Relaxed structures from a DFT study of interstitial H near the interface of Al2O3 on GaN(0001)

They can include metastable forms and reference structures, such as a clean host or a free molecule. Learned potentials proposed many of the starting structures, and made any amorphous part.

A periodic cell (Al104Ga150H9N150O158, charge -1), relaxed in HSE06:
571
Lattice="11.037 11.47 0 -11.92 11.47 0 -0.3313 -0.3754 23.6772" pbc="T T T"
N -3.612 5.5 0.043
N 0.788 10.108 0.047
N 2.532 4.003 0.08
N -0.518 4.79 0.124
N 4.761 6.263 0.118
N -3.181 13.928 0.112
N 8.303 13.929 0.118
N 2.083 15.484 0.079
N -0.966 16.259 0.113
N -4.046 16.97 0.054
N 0.371 21.564 0.062
N 0.342 1.69 0.2
N 1.686 7.068 0.243
N -4.511 8.554 0.154
N 6.971 8.561 0.162
N -7.567 9.365 0.194
N 3.893 9.384 0.198
N -5.379 11.639 0.245
N 6.099 11.649 0.232
N -0.108 13.167 0.201
N 4.311 17.738 0.176
N -1.428 7.838 0.286
N -2.324 10.895 0.286
N 9.161 10.89 0.284
N 1.252 18.538 0.271
N -1.84 19.314 0.317
Ga -6.755 12.955 0.685
Ga 4.718 12.955 0.67
Ga -9.754 13.668 0.703
Ga 1.713 13.675 0.705
Ga -4.563 15.215 0.667
Ga 6.917 15.209 0.673
Ga -7.59 15.951 0.716
Ga -5.367 18.225 0.735
Ga -0.998 3.012 0.77
Ga 1.237 5.247 0.793
Ga -1.894 6.008 0.797
Ga -4.917 6.751 0.772
Ga 3.502 7.564 0.776
Ga 0.351 8.365 0.826
Ga -5.804 9.829 0.829
Ga 5.676 9.825 0.809
Ga -8.922 10.63 0.759
Ga 2.541 10.64 0.753
Ga -0.517 11.35 0.806
Ga 7.863 12.198 0.849
Ga -1.451 14.49 0.763
Ga 3.868 15.942 0.751
Ga 0.776 16.719 0.797
Ga -2.338 17.483 0.793
Ga 3.046 19.046 0.826
Ga -0.952 22.808 0.8
Ga -2.788 9.088 0.881
Ga 8.687 9.08 0.875
Ga -3.622 12.209 0.852
Ga -0.078 19.837 0.864
N 2.116 2.205 2.677
N -0.973 2.977 2.723
N 4.312 4.496 2.699
N 1.232 5.268 2.739
N -4.943 6.79 2.733
N 6.532 6.791 2.724
N 3.443 7.565 2.732
N -8.93 10.626 2.723
N 2.539 10.631 2.716
N -0.525 11.381 2.748
N -6.732 12.913 2.677
N 4.745 12.917 2.664
N 1.672 13.679 2.678
N -1.417 14.449 2.721
N -4.52 15.203 2.677
N 6.957 15.203 2.676
N 3.867 15.964 2.716
N 0.788 16.738 2.745
N -0.962 22.849 2.746
N -1.861 6.02 2.75
N 0.358 8.336 2.764
N -2.751 9.094 2.806
N 8.729 9.095 2.807
N -5.825 9.856 2.767
N 5.65 9.861 2.757
N -3.629 12.166 2.782
N 7.85 12.165 2.779
N -2.302 17.491 2.752
N 3.002 19.036 2.764
N -0.076 19.807 2.793
Ga 2.559 3.983 3.349
Ga 4.769 6.278 3.341
Ga -8.484 12.412 3.348
Ga 2.993 12.412 3.344
Ga -6.278 14.694 3.323
Ga 5.201 14.688 3.33
Ga -4.079 16.978 3.347
Ga 0.358 1.702 3.358
Ga -0.53 4.754 3.382
Ga -3.632 5.501 3.357
Ga 1.684 7.049 3.38
Ga -1.413 7.807 3.385
Ga -4.516 8.57 3.404
Ga 6.958 8.568 3.391
Ga -7.603 9.36 3.378
Ga 3.873 9.356 3.356
Ga 0.797 10.117 3.402
Ga -2.298 10.889 3.398
Ga 9.182 10.884 3.396
Ga -5.409 11.659 3.37
Ga 6.068 11.655 3.362
Ga -0.088 13.176 3.359
Ga -3.192 13.962 3.368
Ga 8.289 13.957 3.368
Ga 2.107 15.452 3.361
Ga -0.979 16.226 3.385
Ga 4.327 17.745 3.359
Ga 1.237 18.514 3.401
Ga -1.859 19.277 3.388
Ga 0.359 21.591 3.412
N 0.351 1.695 5.319
N 2.544 3.985 5.314
N -0.532 4.75 5.339
N -3.625 5.517 5.311
N 4.761 6.292 5.304
N 1.668 7.044 5.334
N -1.411 7.808 5.338
N -4.507 8.588 5.348
N 6.969 8.59 5.342
N -7.608 9.357 5.33
N 3.869 9.357 5.315
N 0.787 10.107 5.347
N -2.291 10.882 5.348
N 9.188 10.883 5.348
N -5.398 11.653 5.321
N 6.078 11.653 5.316
N -8.493 12.408 5.308
N 2.985 12.409 5.306
N -0.091 13.166 5.319
N -3.177 13.942 5.327
N 8.302 13.941 5.327
N -6.275 14.697 5.291
N 5.204 14.695 5.294
N 2.101 15.455 5.322
N -0.974 16.221 5.342
N -4.068 16.989 5.308
N 4.322 17.76 5.314
N 1.227 18.511 5.349
N -1.854 19.279 5.343
N 0.346 21.579 5.355
Ga 4.318 4.503 5.92
Ga -4.943 6.795 5.949
Ga 6.532 6.797 5.941
Ga 3.437 7.568 5.944
Ga -6.73 12.922 5.946
Ga 4.748 12.918 5.948
Ga -4.512 15.212 5.945
Ga 6.968 15.208 5.949
Ga 3.876 15.97 5.926
Ga -0.086 -0.081 5.994
Ga 2.107 2.205 5.972
Ga -0.966 2.964 5.976
Ga 1.23 5.263 5.98
Ga -1.863 6.024 5.962
Ga -8.042 7.567 5.954
Ga 0.35 8.321 5.982
Ga -2.728 9.092 5.972
Ga 8.746 9.092 5.97
Ga -5.839 9.871 5.958
Ga 5.636 9.869 5.952
Ga -8.93 10.632 5.978
Ga 2.55 10.628 5.97
Ga -0.526 11.388 5.991
Ga -3.628 12.154 5.96
Ga 7.848 12.151 5.96
Ga 1.665 13.672 5.974
Ga -1.409 14.436 5.977
Ga 0.785 16.73 5.989
Ga -2.309 17.495 5.962
Ga -0.095 19.792 5.987
N 2.098 2.202 7.935
N -0.957 2.952 7.939
N -4.063 3.741 7.899
N 4.314 4.513 7.867
N -1.868 6.021 7.914
N -4.935 6.814 7.894
N 6.542 6.814 7.891
N -8.05 7.573 7.903
N 3.428 7.575 7.897
N 0.35 8.313 7.938
N -2.71 9.091 7.922
N -5.843 9.882 7.905
N 5.632 9.882 7.904
N -8.943 10.631 7.926
N 2.536 10.628 7.922
N -0.512 11.376 7.948
N -3.624 12.142 7.913
N 7.851 12.14 7.916
N -6.743 12.923 7.894
N 4.735 12.921 7.897
N 1.657 13.671 7.937
N -1.399 14.424 7.94
N -4.505 15.212 7.897
N 3.873 15.982 7.871
N -2.311 17.491 7.915
N -0.093 19.783 7.942
N -3.155 20.561 7.924
N 1.22 5.261 7.955
N -11.993 11.377 7.951
N 0.777 16.73 7.962
Ga -2.74 2.454 8.535
Ga 2.573 3.98 8.54
Ga -6.707 6.3 8.488
Ga 4.77 6.301 8.485
Ga -4.497 8.617 8.512
Ga 6.978 8.616 8.513
Ga -7.612 9.365 8.536
Ga 3.866 9.362 8.54
Ga -5.406 11.675 8.55
Ga -3.182 13.926 8.536
Ga -6.284 14.707 8.499
Ga 5.195 14.705 8.502
Ga 2.131 15.449 8.543
Ga 0.352 1.671 8.63
Ga -0.57 4.749 8.575
Ga -3.633 5.528 8.555
Ga 1.68 7.056 8.572
Ga -1.409 7.788 8.581
Ga -10.687 10.084 8.611
Ga 0.794 10.084 8.61
Ga -2.282 10.881 8.573
Ga 9.195 10.879 8.576
Ga 6.07 11.67 8.557
Ga -8.495 12.405 8.583
Ga 2.983 12.401 8.582
Ga -0.092 13.142 8.627
Ga -1.015 16.22 8.579
Ga -4.076 17 8.554
Ga 1.237 18.526 8.575
Ga -1.854 19.258 8.583
N -6.692 6.321 10.411
N 4.783 6.321 10.409
N -4.486 8.669 10.444
N 6.988 8.668 10.446
N -6.287 14.728 10.424
N 5.192 14.726 10.428
N -2.736 2.458 10.472
N 2.601 3.978 10.503
N -3.662 5.534 10.517
N -1.406 7.754 10.536
N -7.623 9.377 10.475
N 3.853 9.373 10.483
N -2.257 10.887 10.52
N 9.218 10.885 10.524
N -5.43 11.721 10.496
N 6.043 11.717 10.51
N -8.52 12.4 10.539
N 2.957 12.396 10.539
N -3.179 13.929 10.473
N 2.161 15.449 10.505
N -4.105 17.005 10.517
N -1.849 19.223 10.538
N 0.349 1.637 10.63
N -0.601 4.745 10.551
N 1.7 7.03 10.557
N -10.675 10.018 10.575
N 0.806 10.02 10.576
N -0.096 13.11 10.623
N -1.044 16.217 10.554
N 1.259 18.5 10.56
Ga -4.086 3.72 11.048
Ga 1.225 5.218 11.003
Ga -4.529 15.192 11.049
Ga 0.782 16.688 11.005
Ga -1.003 2.93 11.14
Ga 4.378 4.558 11.069
Ga -4.962 6.874 11.068
Ga 6.513 6.871 11.069
Ga -7.984 7.589 11.08
Ga 3.493 7.583 11.092
Ga -2.701 9.111 11.087
Ga 8.773 9.107 11.091
Ga -5.845 9.925 11.055
Ga 5.63 9.918 11.07
Ga -1.447 14.402 11.143
Ga 3.939 16.028 11.071
Ga 2.127 2.218 11.212
Ga -8.938 10.615 11.201
Ga 2.542 10.613 11.211
Ga -3.637 12.145 11.163
Ga 7.841 12.145 11.165
Ga -6.768 12.995 11.162
Ga 4.703 12.996 11.17
Ga 1.681 13.687 11.201
Ga -1.942 6.022 11.27
Ga 0.342 8.237 11.251
Ga -11.987 11.269 11.293
Ga -0.507 11.274 11.289
Ga -2.387 17.492 11.277
Ga -0.102 19.706 11.251
H -3.597 12.103 12.702
H 7.886 12.117 12.705
O 1.096 5.039 12.835
O -4.881 7.398 12.829
O 6.587 7.384 12.832
O 0.649 16.502 12.836
O -7.585 7.515 12.879
O 3.877 7.489 12.895
O -2.392 8.968 12.917
O -6.145 10.002 12.869
O 5.323 9.972 12.887
O -7.108 13.404 12.934
O 4.337 13.437 12.934
O -4.607 14.848 12.873
O 6.872 14.84 12.871
O -7.161 16.243 12.914
O 4.329 16.258 12.916
O -2.846 20.426 12.919
O 1.391 13.93 13.039
O 1.843 2.475 13.054
O -1.086 3.007 13.076
O -2.44 6.138 13.13
O -0.241 10.721 13.087
O -8.923 10.829 13.084
O 2.563 10.832 13.1
O -1.532 14.48 13.081
O -2.89 17.601 13.139
O -0.687 22.174 13.089
O 0.231 7.859 13.164
O -0.218 19.32 13.16
Al -3.322 7.68 13.663
Al -6.324 14.779 13.745
Al 5.16 14.785 13.745
Al -3.78 19.14 13.669
Al 0.503 3.599 13.788
Al -6.172 8.391 13.8
Al 5.295 8.358 13.821
Al 0.064 15.062 13.789
Al -2.759 2.897 13.881
Al 4.02 6.053 13.932
Al 0.836 6.382 13.942
Al -7.316 10.897 13.93
Al -3.205 14.383 13.89
Al 3.593 17.553 13.911
Al 0.389 17.847 13.943
Al 4.163 10.856 13.959
Al -0.901 9.22 14.064
Al -1.351 20.67 14.066
Al -10.348 11.133 14.305
Al 1.129 11.157 14.306
Al 2.406 13.876 14.516
Al -9.094 13.883 14.557
O -3.274 12.805 14.743
O 8.209 12.797 14.749
O 1.991 17.673 14.748
O -0.292 5.233 14.821
O 2.418 6.197 14.776
O -4.504 8.627 14.846
O -0.736 16.704 14.829
Al -2.145 5.737 14.915
O 6.962 8.607 14.858
Al -2.595 17.208 14.929
O -7.219 9.426 14.966
O 4.257 9.4 15.003
O -6.39 11.94 15.002
O 5.082 11.939 15
O -7.809 15.083 15.002
O 3.68 15.069 14.996
O 5.086 6.848 15.06
O -6.391 6.873 15.052
O -1.842 7.625 15.099
O -2.288 19.094 15.104
O 0.411 0.777 15.172
O -2.51 4.017 15.172
O 0.701 9.646 15.228
O 9.437 10.24 15.203
O -2.032 10.26 15.209
O -8.884 12.208 15.2
O 2.593 12.226 15.22
O -0.031 12.268 15.172
O 6.209 14.441 15.224
O -5.275 14.451 15.226
O -2.959 15.492 15.191
O 0.264 21.089 15.229
O 0.918 14.622 15.348
O 1.33 3.146 15.368
Al -1.781 11.988 15.366
Al 9.696 11.962 15.367
Al -4.902 12.646 15.583
Al 6.577 12.633 15.588
O -3.96 5.938 15.654
O -4.402 17.41 15.679
Al -3.506 9.64 15.935
Al 7.963 9.626 15.935
Al -4.972 7.327 16.117
Al 6.489 7.315 16.149
Al -4.016 4.216 16.288
Al -4.474 15.693 16.314
Al 2.406 6.477 16.534
O -4.217 11.094 16.547
O 7.257 11.083 16.543
Al -7.422 12.301 16.485
Al 4.056 12.309 16.497
Al 1.985 17.967 16.497
Al 0.608 1.958 16.637
Al -0.173 5.032 16.624
Al 0.18 13.47 16.629
Al -0.603 16.559 16.632
Al 4.054 9.138 16.7
Al -7.404 9.158 16.653
Al -7.564 15.427 16.749
Al 3.903 15.433 16.724
O -1.158 1.416 16.844
O -8.884 8.219 16.829
O 2.547 8.215 16.837
O -1.598 12.953 16.822
O -1.759 5.805 16.934
O 0.74 6.441 16.936
Al 0.965 9.129 16.884
O 0.303 18.002 16.864
Al 0.525 20.542 16.883
Al -1.867 7.59 17.027
O -2.192 17.298 16.96
Al -2.308 19.081 17.032
O -3.511 8.273 17.073
O 7.963 8.275 17.087
O -5.778 12.897 17.195
O 5.709 12.885 17.203
O -8.137 13.818 17.228
O -6.149 8.056 17.346
O 3.38 13.84 17.284
O 3.246 5.218 17.433
O 5.303 8.02 17.377
O -0.722 8.894 17.418
O -5.996 15.964 17.409
O 5.48 15.986 17.369
O 2.786 16.688 17.404
O -1.166 20.384 17.427
O -0.048 3.525 17.512
O -7.503 10.749 17.451
O 3.968 10.759 17.455
O -0.429 15.058 17.511
O -2.975 3.805 17.77
O -3.414 15.3 17.785
Al -1.909 2.448 18.03
Al -2.373 13.936 18.028
Al -4.778 11.829 18.068
Al 6.709 11.808 18.074
O -10.415 12.858 18.116
O 1.052 12.89 18.113
O -9.934 9.841 18.465
O 1.521 9.88 18.464
Al -2.419 5.345 18.692
O -3.428 12.651 18.745
Al -2.875 16.845 18.717
O 8.053 12.64 18.75
Al -8.663 13.763 18.917
O -1.798 7.182 18.968
Al 2.856 13.806 18.969
O -2.201 18.694 18.983
Al -6.41 7.686 19.062
Al 5.04 7.673 19.122
Al -1.202 9.336 19.09
Al -1.65 20.77 19.119
O -5.576 10.784 19.238
Al -10.393 11.435 19.205
Al 1.08 11.478 19.2
Al 5.449 16.11 19.197
O 2.117 3.669 19.339
O 5.906 10.77 19.253
O -0.643 11.046 19.29
Al -6.042 16.048 19.283
O -1.078 22.489 19.309
Al 0.302 3.463 19.399
O -0.777 4.948 19.448
Al 2.926 5.311 19.414
O -6.829 6.017 19.411
O -7.739 8.815 19.422
O 3.705 8.84 19.356
O -2.798 10.118 19.36
O 8.679 10.109 19.389
Al -7.396 10.652 19.354
Al 4.079 10.662 19.356
Al -0.136 14.948 19.385
O 1.693 15.16 19.356
Al 2.49 16.798 19.375
O 1.236 18.118 19.442
O -0.923 2.187 19.517
O 4.65 5.991 19.477
O 1.673 6.648 19.483
O -1.367 13.679 19.492
O -1.229 16.433 19.474
Al 1.916 8.462 19.646
O -8.552 12.052 19.582
O 2.932 12.09 19.583
O -7.152 14.635 19.592
O -3.945 5.193 19.707
Al -2.067 11.989 19.687
Al 9.407 11.957 19.691
O 4.362 14.753 19.675
O -4.397 16.716 19.699
Al 1.492 19.92 19.653
Al -0.205 6.663 19.795
Al -0.631 18.137 19.823
O -4.99 8.103 19.945
O 6.506 8.058 19.933
Al -4.368 9.692 19.873
Al 7.106 9.655 19.899
O 0.079 8.496 20.043
O -0.329 19.969 20.077
O -10.346 11.193 21.144
O 1.101 11.245 21.137
O 0.552 3.64 21.317
O 3.102 5.12 21.304
O -7.511 10.622 21.322
O 3.939 10.662 21.311
O 0.085 15.088 21.308
O 2.604 16.616 21.304
O -2.592 12.108 21.415
O 8.857 12.088 21.419
O -5.218 13.37 21.36
O 6.292 13.587 21.353
O -6.113 15.991 21.38
O -0.706 6.321 21.543
O -9.443 8.657 21.473
O 1.984 8.726 21.455
Al -6.685 14.288 21.509
O 5.362 16.255 21.538
O -2.51 3.859 21.591
O 4.678 7.751 21.634
O -4.23 9.755 21.64
O -8.521 13.725 21.565
O 2.959 13.772 21.552
Al 4.794 14.426 21.563
O -3.002 15.337 21.583
O -1.03 17.792 21.579
Al -3.873 5.128 21.652
O -3.457 6.922 21.726
O -1.446 9.278 21.75
O 7.242 9.703 21.655
Al -8.767 11.916 21.689
Al 2.698 11.953 21.675
Al -4.375 16.706 21.656
O -3.695 18.445 21.66
O -6.651 7.646 21.75
Al 0.45 9.643 21.775
O -1.834 20.773 21.772
Al 0.045 21.083 21.787
Al 2.266 3.654 21.866
Al -0.863 4.525 21.917
Al 4.628 5.921 21.886
Al 6.632 7.94 21.875
Al -4.847 8.069 21.892
Al -3.61 13.609 21.899
Al 7.905 13.604 21.907
Al 1.782 15.126 21.863
Al -1.339 15.993 21.894
Al -7.818 9.007 22.014
Al 3.607 9.058 22.019
Al 4.035 17.371 21.992
Al -1.846 7.533 22.136
Al -2.716 10.489 22.144
Al 8.752 10.452 22.139
H -5.673 17.846 22.151
Al -2.171 19.021 22.166
H -0.012 1.294 22.858
H 1.349 6.712 22.902
H 5.808 11.236 22.89
H -5.673 11.256 22.902
H -0.461 12.769 22.859
H 0.898 18.193 22.931
N -8.823 11.977 23.666
N 2.644 11.994 23.656
N -6.65 14.317 23.662
N 4.818 14.341 23.657
